Relaxed structures: Fm-3m Cu(111) on C2/c NdNbO4(010)

10 cells of Cu(111) on 2 of NdNbO4(010), with [01-1] along [001]; the film is strained by +3.5% and −1.6% in the plane and −0.4% along its normal. The learned potential PET-MAD placed the film on the substrate, for up to three pairs of terminations. DFT then relaxed up to 6 Å on each side of the interface, with the rest of the substrate held and the rest of the film rigid, and the same atoms of each slab alone.

The interface (Cu60Nb16Nd16O64), relaxed in r2SCAN+rVV10:
156
Lattice="5.1568 0 0 0.8129 10.8945 0 0 0 48" pbc="T T F"
O 2.911 1.066 7.014
O 5.232 4.4 7.015
O 3.317 6.513 7.014
O 5.638 9.848 7.015
Nd 1.49 2.729 7.89
Nd 1.897 8.176 7.89
Nb 3.866 0.007 8.15
Nb 4.272 5.454 8.15
O 5.106 1.259 8.953
O 3.04 4.194 8.951
O 5.512 6.707 8.953
O 3.446 9.642 8.951
O 2.456 1.32 9.746
O 0.532 4.132 9.746
O 2.862 6.767 9.746
O 0.938 9.579 9.746
Nb 1.289 0.003 10.521
Nb 1.696 5.45 10.521
Nd 4.072 2.727 10.854
Nd 4.478 8.175 10.854
O 0.121 0.816 11.704
O 2.858 4.633 11.706
O 0.528 6.263 11.704
O 3.265 10.08 11.706
O 2.678 1.895 12.768
O 0.307 3.552 12.768
O 3.084 7.342 12.768
O 0.714 9 12.768
Nd 3.868 0 13.648
Nd 4.274 5.447 13.648
Nb 1.492 2.724 13.924
Nb 1.899 8.171 13.924
O 0.352 1.416 14.741
O 2.633 4.031 14.741
O 0.758 6.863 14.741
O 3.039 9.479 14.741
O 2.93 1.416 15.474
O 5.211 4.031 15.474
O 3.337 6.863 15.474
O 5.618 9.479 15.474
Nb 4.071 2.724 16.291
Nb 4.477 8.171 16.291
Nd 1.289 0 16.567
Nd 1.696 5.447 16.567
O 5.256 1.895 17.447
O 2.886 3.552 17.447
O 5.662 7.342 17.447
O 3.292 9 17.447
O 2.682 0.829 18.411
O 5.459 4.619 18.411
O 3.089 6.276 18.411
O 5.866 10.066 18.411
Nd 1.492 2.724 19.291
Nd 1.899 8.171 19.291
Nb 3.868 0 19.567
Nb 4.274 5.447 19.567
O 5.008 1.308 20.384
O 3.134 4.14 20.384
O 5.415 6.755 20.384
O 3.54 9.587 20.384
O 2.43 1.308 21.117
O 0.555 4.14 21.117
O 2.836 6.755 21.117
O 0.962 9.587 21.117
Nb 1.289 0 21.934
Nb 1.696 5.447 21.934
Nd 4.071 2.724 22.21
Nd 4.477 8.171 22.21
O 0.104 0.829 23.09
O 2.881 4.619 23.09
O 0.51 6.276 23.09
O 3.287 10.066 23.09
O 2.657 1.892 24.05
O 0.304 3.56 24.081
O 3.083 7.336 24.08
O 0.731 9.004 24.05
Nd 3.866 0.001 24.93
Nd 4.272 5.448 24.956
Nb 1.494 2.719 25.231
Nb 1.894 8.176 25.232
O 0.264 1.458 26.026
O 2.683 4.008 26.025
O 0.7 6.891 26.026
O 3.12 9.441 26.024
O 2.781 1.412 26.73
O 5.758 9.486 26.732
O 5.303 4.031 26.829
O 3.234 6.869 26.826
Nb 4.044 2.697 27.492
Nb 4.492 8.204 27.491
Nd 1.283 0.003 27.884
Nd 1.691 5.451 27.924
O 4.915 1.612 28.7
O 3.021 3.634 28.693
O 5.513 7.266 28.693
O 3.618 9.289 28.696
Cu 4.471 1.114 30.716
Cu 4.024 9.821 30.72
Cu 3.004 3.319 30.756
Cu 5.493 7.614 30.751
Cu 1.875 1.091 30.895
Cu 0.462 3.334 30.894
Cu 4.236 5.478 30.89
Cu 2.87 7.595 30.875
Cu 1.465 9.832 30.897
Cu 1.666 5.467 30.957
Cu 3.193 1.824 32.802
Cu 1.579 8.334 32.848
Cu 4.197 8.351 32.796
Cu 5.328 10.547 32.811
Cu 0.576 1.801 32.855
Cu 1.796 3.958 32.886
Cu 4.343 3.985 32.865
Cu 2.974 6.175 32.911
Cu 5.534 6.183 32.9
Cu 2.801 10.503 32.859
Cu 0.693 0.297 34.873
Cu 3.272 0.315 34.882
Cu 1.898 2.467 34.889
Cu 4.468 2.484 34.898
Cu 0.505 4.66 34.893
Cu 3.085 4.665 34.906
Cu 1.692 6.851 34.911
Cu 4.271 6.864 34.91
Cu 2.898 9.016 34.875
Cu 5.467 9.034 34.88
Cu 2.006 1.016 36.932
Cu 4.584 1.016 36.932
Cu 0.621 3.195 36.932
Cu 3.2 3.195 36.932
Cu 1.815 5.374 36.932
Cu 4.393 5.374 36.932
Cu 3.009 7.553 36.932
Cu 5.587 7.553 36.932
Cu 1.625 9.732 36.932
Cu 4.203 9.732 36.932
Cu 0.723 1.717 38.951
Cu 3.301 1.717 38.951
Cu 1.917 3.896 38.951
Cu 4.495 3.896 38.951
Cu 0.532 6.075 38.951
Cu 3.111 6.075 38.951
Cu 1.726 8.254 38.951
Cu 4.304 8.254 38.951
Cu 2.92 10.433 38.951
Cu 5.498 10.433 38.951
Cu 0.823 0.248 40.96
Cu 3.401 0.248 40.96
Cu 2.017 2.427 40.96
Cu 4.595 2.427 40.96
Cu 0.633 4.606 40.96
Cu 3.211 4.606 40.96
Cu 1.827 6.785 40.96
Cu 4.405 6.785 40.96
Cu 3.02 8.963 40.96
Cu 5.599 8.963 40.96

The strained slab of Fm-3m Cu(111) alone (Cu60), relaxed in r2SCAN+rVV10:
60
Lattice="5.1568 0 0 0.8129 10.8945 0 0 0 24" pbc="T T F"
Cu 1.854 1.116 6.935
Cu 4.432 1.116 6.935
Cu 0.469 3.295 6.935
Cu 3.047 3.295 6.935
Cu 1.663 5.474 6.935
Cu 4.241 5.473 6.936
Cu 2.857 7.652 6.936
Cu 5.436 7.652 6.935
Cu 1.472 9.831 6.936
Cu 4.051 9.831 6.936
Cu 0.576 1.816 8.946
Cu 3.154 1.815 8.946
Cu 1.77 3.994 8.946
Cu 4.348 3.994 8.946
Cu 2.963 6.173 8.946
Cu 5.542 6.173 8.946
Cu 1.579 8.352 8.946
Cu 4.158 8.352 8.946
Cu 2.773 10.531 8.946
Cu 5.351 10.531 8.946
Cu 0.683 0.321 10.977
Cu 3.261 0.321 10.977
Cu 1.877 2.5 10.976
Cu 4.456 2.5 10.977
Cu 0.492 4.679 10.977
Cu 3.071 4.679 10.977
Cu 1.686 6.858 10.977
Cu 4.265 6.858 10.977
Cu 2.881 9.037 10.977
Cu 5.459 9.037 10.977
Cu 1.991 1.036 13.012
Cu 4.569 1.036 13.012
Cu 0.607 3.215 13.012
Cu 3.185 3.215 13.012
Cu 1.801 5.394 13.012
Cu 4.379 5.394 13.012
Cu 2.994 7.573 13.012
Cu 5.573 7.573 13.012
Cu 1.61 9.752 13.012
Cu 4.188 9.752 13.012
Cu 0.708 1.738 15.031
Cu 3.287 1.738 15.031
Cu 1.902 3.917 15.031
Cu 4.48 3.917 15.031
Cu 0.518 6.095 15.031
Cu 3.096 6.095 15.031
Cu 1.712 8.274 15.031
Cu 4.29 8.274 15.031
Cu 2.905 10.453 15.031
Cu 5.484 10.453 15.031
Cu 0.809 0.268 17.04
Cu 3.387 0.268 17.04
Cu 2.002 2.447 17.04
Cu 4.581 2.447 17.04
Cu 0.618 4.626 17.04
Cu 3.196 4.626 17.04
Cu 1.812 6.805 17.04
Cu 4.39 6.805 17.04
Cu 3.006 8.984 17.04
Cu 5.584 8.984 17.04
